Relaxed structures: R-3m NaScO2(0001) on P3221 SiO2(10-10)

6 cells of NaScO2(0001) on 2 of SiO2(10-10), with [1-100] along [0001]; the film is strained by +3.0% and −1.5% in the plane and −0.2% along its normal. The learned potential PET-MAD placed the film on the substrate, for up to three pairs of terminations. DFT then relaxed up to 6 Å on each side of the interface, with the rest of the substrate held and the rest of the film rigid, and the same atoms of each slab alone.

The interface (24 Na, 108 O, 24 Sc and 30 Si atoms), relaxed in r2SCAN+rVV10:
186
Lattice="0 5.3827 0 -9.748 0 0 0 0 56" pbc="T T F"
O -8.764 3.945 7.128
O -3.89 3.945 7.128
O -6.995 0.761 7.367
O -2.122 0.761 7.367
Si -8.28 5.165 7.917
Si -3.406 5.165 7.917
Si -5.91 1.584 8.135
Si -1.036 1.584 8.135
O -9.342 1.032 8.224
O -4.468 1.032 8.224
O -6.19 2.802 9.079
O -1.316 2.802 9.079
O -7.778 4.863 9.482
O -2.904 4.863 9.482
Si -7.112 3.586 10.177
Si -2.238 3.586 10.177
O -8.122 2.469 10.752
O -3.248 2.469 10.752
O -6.176 4.16 11.363
O -1.302 4.16 11.363
O -5.216 1.18 11.886
O -0.342 1.18 11.886
Si -8.619 1.802 12.131
Si -3.745 1.802 12.131
Si -6.179 0 12.432
Si -1.305 0 12.432
O -7.656 0.604 12.658
O -2.782 0.604 12.658
O -8.641 2.984 13.226
O -3.767 2.984 13.226
O -5.636 4.779 13.824
O -0.762 4.779 13.824
Si -9.575 3.588 14.393
Si -4.701 3.588 14.393
O -5.636 2.398 14.961
O -0.762 2.398 14.961
O -8.641 4.193 15.559
O -3.767 4.193 15.559
O -7.656 1.19 16.127
O -2.782 1.19 16.127
Si -6.179 1.794 16.353
Si -1.305 1.794 16.353
Si -8.616 0 16.653
Si -3.742 0 16.653
O -5.219 0.604 16.879
O -0.345 0.604 16.879
O -6.204 2.984 17.447
O -1.33 2.984 17.447
O -8.073 4.779 18.045
O -3.199 4.779 18.045
Si -7.138 3.588 18.614
Si -2.264 3.588 18.614
O -8.073 2.398 19.182
O -3.199 2.398 19.182
O -6.204 4.193 19.78
O -1.33 4.193 19.78
O -5.219 1.19 20.348
O -0.345 1.19 20.348
Si -8.616 1.794 20.574
Si -3.742 1.794 20.574
Si -6.179 0 20.874
Si -1.305 0 20.874
O -7.656 0.604 21.1
O -2.782 0.604 21.1
O -8.641 2.984 21.668
O -3.767 2.984 21.668
O -5.564 4.813 22.261
O -0.787 4.774 22.269
Si -9.626 3.548 22.788
Si -4.768 3.535 22.849
O -0.809 2.256 23.089
O -5.897 2.538 23.468
O -3.819 3.92 24.111
O -8.811 4.063 24.066
O -2.931 1.141 24.171
O -7.907 1.098 24.415
Si -1.425 1.73 24.457
Si -6.543 1.859 24.806
O -0.627 0.52 25.148
Si -8.845 5.339 25.083
O -5.486 0.638 25.166
Si -3.925 0.855 25.413
O -1.637 3.065 25.399
Si -3.162 3.59 25.558
O -6.661 2.789 26.13
O -3.847 2.279 26.269
O -3.352 5.009 26.341
O -8.328 4.759 26.492
O -9.059 2.164 26.858
Si -7.979 3.259 27.134
Na -1.103 1.42 27.835
Na -7.673 0.785 27.965
Na -4.511 1.382 28.127
O -7.572 3.39 28.722
O -9.345 0.454 29.464
O -6.043 0.496 29.456
O -2.831 0.476 29.454
O -4.425 3.085 29.545
O -1.233 3.068 29.505
Sc -1.22 4.896 30.398
Sc -9.455 2.19 30.53
Sc -2.817 2.249 30.544
Sc -4.422 4.896 30.455
Sc -7.7 4.97 30.458
Sc -5.963 2.215 30.57
O -7.702 1.382 31.505
O -9.247 4.01 31.526
O -1.173 1.322 31.644
O -6.146 4.035 31.553
O -2.819 4.056 31.628
O -4.478 1.327 31.663
Na -7.707 3.126 33.142
Na -9.328 0.416 33.156
Na -6.074 0.418 33.17
Na -2.818 0.433 33.166
Na -4.438 3.143 33.189
Na -1.201 3.147 33.175
O -9.323 2.224 34.745
O -6.074 2.224 34.745
O -2.824 2.224 34.745
O -7.698 4.916 34.745
O -4.449 4.916 34.745
O -1.2 4.916 34.745
Sc -7.698 1.331 35.849
Sc -4.449 1.331 35.849
Sc -1.199 1.331 35.849
Sc -9.323 4.023 35.849
Sc -6.073 4.023 35.849
Sc -2.824 4.023 35.849
O -9.323 0.439 36.953
O -6.073 0.439 36.953
O -2.824 0.439 36.953
O -7.698 3.13 36.953
O -4.449 3.13 36.953
O -1.199 3.13 36.953
Na -9.323 2.228 38.52
Na -6.074 2.228 38.52
Na -2.824 2.228 38.52
Na -7.698 4.92 38.52
Na -4.449 4.92 38.52
Na -1.2 4.92 38.52
O -7.698 1.327 40.088
O -4.449 1.327 40.088
O -1.2 1.327 40.088
O -9.323 4.019 40.088
O -6.074 4.019 40.088
O -2.824 4.019 40.088
Sc -9.323 0.434 41.192
Sc -6.073 0.434 41.192
Sc -2.824 0.434 41.192
Sc -7.698 3.126 41.192
Sc -4.449 3.126 41.192
Sc -1.199 3.126 41.192
O -9.323 2.233 42.296
O -6.073 2.233 42.296
O -2.824 2.233 42.296
O -7.698 4.924 42.296
O -4.449 4.924 42.296
O -1.199 4.924 42.296
Na -7.697 1.335 43.878
Na -4.447 1.335 43.878
Na -1.198 1.335 43.878
Na -9.322 4.013 43.865
Na -6.073 4.013 43.865
Na -2.824 4.013 43.865
O -9.322 0.45 45.407
O -6.073 0.45 45.407
O -2.824 0.45 45.407
O -7.697 3.094 45.432
O -4.447 3.094 45.432
O -1.198 3.094 45.432
Sc -7.7 4.899 46.474
Sc -4.45 4.899 46.474
Sc -1.201 4.899 46.474
Sc -9.326 2.245 46.573
Sc -6.076 2.245 46.573
Sc -2.827 2.245 46.573
O -9.322 4.061 47.542
O -6.072 4.061 47.542
O -2.823 4.061 47.542
O -7.695 1.287 47.645
O -4.446 1.287 47.645
O -1.197 1.287 47.645
Na -9.318 0.395 48.945
Na -6.068 0.395 48.945
Na -2.819 0.395 48.945

The strained slab of R-3m NaScO2(0001) alone (24 Na, 48 O and 24 Sc atoms), relaxed in r2SCAN+rVV10:
96
Lattice="0 5.3827 0 -9.748 0 0 0 0 34.56" pbc="T T F"
Na -7.705 1.391 6.868
Na -4.455 1.391 6.868
Na -1.206 1.391 6.868
O -9.33 0.5 8.114
O -6.08 0.5 8.114
O -2.831 0.5 8.114
O -7.705 3.105 8.228
O -4.456 3.105 8.228
O -1.206 3.105 8.228
Sc -7.705 4.918 9.202
Sc -4.456 4.918 9.202
Sc -1.206 4.918 9.202
Sc -9.33 2.268 9.31
Sc -6.08 2.268 9.31
Sc -2.831 2.268 9.31
O -9.33 4.079 10.337
O -6.08 4.079 10.337
O -2.831 4.079 10.337
O -7.705 1.334 10.369
O -4.456 1.334 10.369
O -1.206 1.334 10.369
Na -9.33 0.448 11.922
Na -6.081 0.448 11.922
Na -2.831 0.448 11.922
Na -7.705 3.156 11.938
Na -4.456 3.156 11.938
Na -1.207 3.156 11.938
O -9.33 2.245 13.507
O -6.081 2.245 13.507
O -2.832 2.245 13.507
O -7.706 4.936 13.507
O -4.456 4.936 13.507
O -1.207 4.936 13.507
Sc -7.706 1.352 14.611
Sc -4.456 1.352 14.611
Sc -1.207 1.352 14.611
Sc -9.33 4.043 14.611
Sc -6.081 4.043 14.611
Sc -2.832 4.043 14.611
O -9.33 0.459 15.715
O -6.081 0.459 15.715
O -2.832 0.459 15.715
O -7.706 3.151 15.715
O -4.456 3.151 15.715
O -1.207 3.151 15.715
Na -9.33 2.249 17.282
Na -6.081 2.249 17.282
Na -2.832 2.249 17.282
Na -7.706 4.94 17.282
Na -4.456 4.94 17.282
Na -1.207 4.94 17.282
O -7.706 1.348 18.85
O -4.456 1.348 18.85
O -1.207 1.348 18.85
O -9.33 4.039 18.85
O -6.081 4.039 18.85
O -2.832 4.039 18.85
Sc -9.33 0.455 19.954
Sc -6.081 0.455 19.954
Sc -2.832 0.455 19.954
Sc -7.706 3.146 19.954
Sc -4.456 3.146 19.954
Sc -1.207 3.146 19.954
O -9.33 2.253 21.058
O -6.081 2.253 21.058
O -2.832 2.253 21.058
O -7.706 4.945 21.058
O -4.456 4.945 21.058
O -1.207 4.945 21.058
Na -7.704 1.356 22.64
Na -4.455 1.356 22.64
Na -1.206 1.356 22.64
Na -9.33 4.033 22.627
Na -6.08 4.033 22.627
Na -2.831 4.033 22.627
O -9.33 0.47 24.169
O -6.08 0.47 24.169
O -2.831 0.47 24.169
O -7.704 3.114 24.194
O -4.455 3.114 24.194
O -1.206 3.114 24.194
Sc -7.707 4.919 25.236
Sc -4.458 4.919 25.236
Sc -1.209 4.919 25.236
Sc -9.333 2.266 25.335
Sc -6.084 2.266 25.335
Sc -2.834 2.266 25.335
O -9.329 4.082 26.304
O -6.08 4.082 26.304
O -2.83 4.082 26.304
O -7.703 1.308 26.407
O -4.454 1.308 26.407
O -1.204 1.308 26.407
Na -9.325 0.415 27.707
Na -6.076 0.415 27.707
Na -2.826 0.415 27.707

The interface (24 Na, 108 O, 24 Sc and 30 Si atoms), relaxed in r2SCAN+rVV10:
186
Lattice="0 5.3827 0 -9.748 0 0 0 0 57.6" pbc="T T F"
O -5.275 4.505 6.914
O -0.401 4.505 6.914
Si -4.905 3.753 8.165
Si -0.031 3.753 8.165
O -5.613 2.419 8.707
O -0.739 2.419 8.707
O -8.673 4.196 9.261
O -3.799 4.196 9.261
O -7.62 1.178 9.851
O -2.746 1.178 9.851
Si -6.153 1.794 10.097
Si -1.279 1.794 10.097
Si -8.588 5.38 10.373
Si -3.714 5.38 10.373
O -5.193 0.599 10.603
O -0.319 0.599 10.603
O -6.186 2.972 11.199
O -1.312 2.972 11.199
O -8.052 4.76 11.756
O -3.178 4.76 11.756
Si -7.129 3.579 12.36
Si -2.255 3.579 12.36
O -8.072 2.396 12.924
O -3.198 2.396 12.924
O -6.204 4.193 13.524
O -1.33 4.193 13.524
O -5.219 1.19 14.093
O -0.345 1.19 14.093
Si -8.616 1.794 14.319
Si -3.742 1.794 14.319
Si -6.179 0 14.619
Si -1.305 0 14.619
O -7.656 0.604 14.845
O -2.782 0.604 14.845
O -8.641 2.984 15.413
O -3.767 2.984 15.413
O -5.636 4.779 16.011
O -0.762 4.779 16.011
Si -9.575 3.588 16.579
Si -4.701 3.588 16.579
O -5.636 2.398 17.147
O -0.762 2.398 17.147
O -8.641 4.193 17.745
O -3.767 4.193 17.745
O -7.656 1.19 18.314
O -2.782 1.19 18.314
Si -6.179 1.794 18.54
Si -1.305 1.794 18.54
Si -8.616 0 18.84
Si -3.742 0 18.84
O -5.219 0.604 19.066
O -0.345 0.604 19.066
O -6.204 2.984 19.634
O -1.33 2.984 19.634
O -8.073 4.779 20.232
O -3.199 4.779 20.232
Si -7.138 3.588 20.8
Si -2.264 3.588 20.8
O -8.073 2.398 21.368
O -3.199 2.398 21.368
O -6.204 4.193 21.966
O -1.33 4.193 21.966
O -5.219 1.19 22.535
O -0.345 1.19 22.535
Si -8.616 1.794 22.761
Si -3.742 1.794 22.761
Si -6.188 5.355 23.074
Si -1.309 5.354 23.077
O -7.65 0.622 23.314
O -2.774 0.62 23.311
O -8.557 3.072 23.794
O -3.698 3.053 23.814
O -5.784 4.565 24.433
O -0.881 4.578 24.436
Si -9.379 3.731 25.036
Si -4.534 3.722 25.035
O -9.688 2.259 25.841
O -4.87 2.293 25.892
O -8.624 4.865 25.927
O -3.799 4.866 25.915
Si -8.744 0.937 26.646
Si -3.884 0.947 26.609
O -2.399 1.48 26.725
O -7.271 1.483 26.866
Si -1.09 2.242 27.329
Si -5.947 2.228 27.468
O -1.209 3.734 27.637
O -4.868 1.04 27.888
O -0.053 1.061 27.863
O -6.031 3.687 27.92
Na -7.463 4.472 29.682
Na -4.385 4.54 29.665
Na -1.02 4.608 29.676
O -9.147 3.664 30.994
O -2.678 3.669 30.995
O -7.516 0.883 31.067
O -4.295 0.884 31.111
O -1.045 0.906 31.088
O -5.906 3.644 31.068
Sc -9.156 0.054 32.149
Sc -7.532 2.704 32.088
Sc -4.284 2.709 32.086
Sc -1.038 2.718 32.056
Sc -5.907 0.049 32.191
Sc -2.666 0.055 32.16
O -9.159 1.858 33.204
O -5.917 1.851 33.238
O -2.653 1.864 33.215
O -7.547 4.512 33.246
O -1.031 4.512 33.227
O -4.278 4.509 33.26
Na -7.539 0.942 34.815
Na -4.28 0.945 34.816
Na -1.034 0.947 34.801
Na -9.163 3.623 34.793
Na -5.91 3.618 34.806
Na -2.655 3.623 34.797
O -9.158 0.034 36.385
O -5.909 0.034 36.385
O -2.66 0.034 36.385
O -7.534 2.725 36.385
O -4.284 2.725 36.385
O -1.035 2.725 36.385
Sc -9.158 1.833 37.489
Sc -5.909 1.833 37.489
Sc -2.66 1.833 37.489
Sc -7.534 4.524 37.489
Sc -4.284 4.524 37.489
Sc -1.035 4.524 37.489
O -7.534 0.94 38.593
O -4.284 0.94 38.593
O -1.035 0.94 38.593
O -9.158 3.631 38.593
O -5.909 3.631 38.593
O -2.66 3.631 38.593
Na -9.158 0.038 40.16
Na -5.909 0.038 40.16
Na -2.66 0.038 40.16
Na -7.534 2.73 40.16
Na -4.284 2.73 40.16
Na -1.035 2.73 40.16
O -9.158 1.828 41.728
O -5.909 1.828 41.728
O -2.66 1.828 41.728
O -7.534 4.52 41.728
O -4.284 4.52 41.728
O -1.035 4.52 41.728
Sc -7.534 0.935 42.832
Sc -4.284 0.935 42.832
Sc -1.035 0.935 42.832
Sc -9.158 3.627 42.832
Sc -5.909 3.627 42.832
Sc -2.66 3.627 42.832
O -9.158 0.043 43.936
O -5.909 0.043 43.936
O -2.66 0.043 43.936
O -7.534 2.734 43.936
O -4.284 2.734 43.936
O -1.035 2.734 43.936
Na -9.158 1.823 45.505
Na -5.908 1.823 45.505
Na -2.659 1.823 45.505
Na -7.532 4.528 45.518
Na -4.283 4.528 45.518
Na -1.034 4.528 45.518
O -9.158 3.642 47.047
O -5.908 3.642 47.047
O -2.659 3.642 47.047
O -7.532 0.903 47.072
O -4.283 0.903 47.072
O -1.034 0.903 47.072
Sc -7.535 2.709 48.114
Sc -4.286 2.709 48.114
Sc -1.037 2.709 48.114
Sc -9.161 0.055 48.213
Sc -5.912 0.055 48.213
Sc -2.662 0.055 48.213
O -9.157 1.871 49.182
O -5.908 1.871 49.182
O -2.658 1.871 49.182
O -7.531 4.48 49.285
O -4.282 4.48 49.285
O -1.032 4.48 49.285
Na -9.153 3.588 50.585
Na -5.904 3.588 50.585
Na -2.654 3.588 50.585
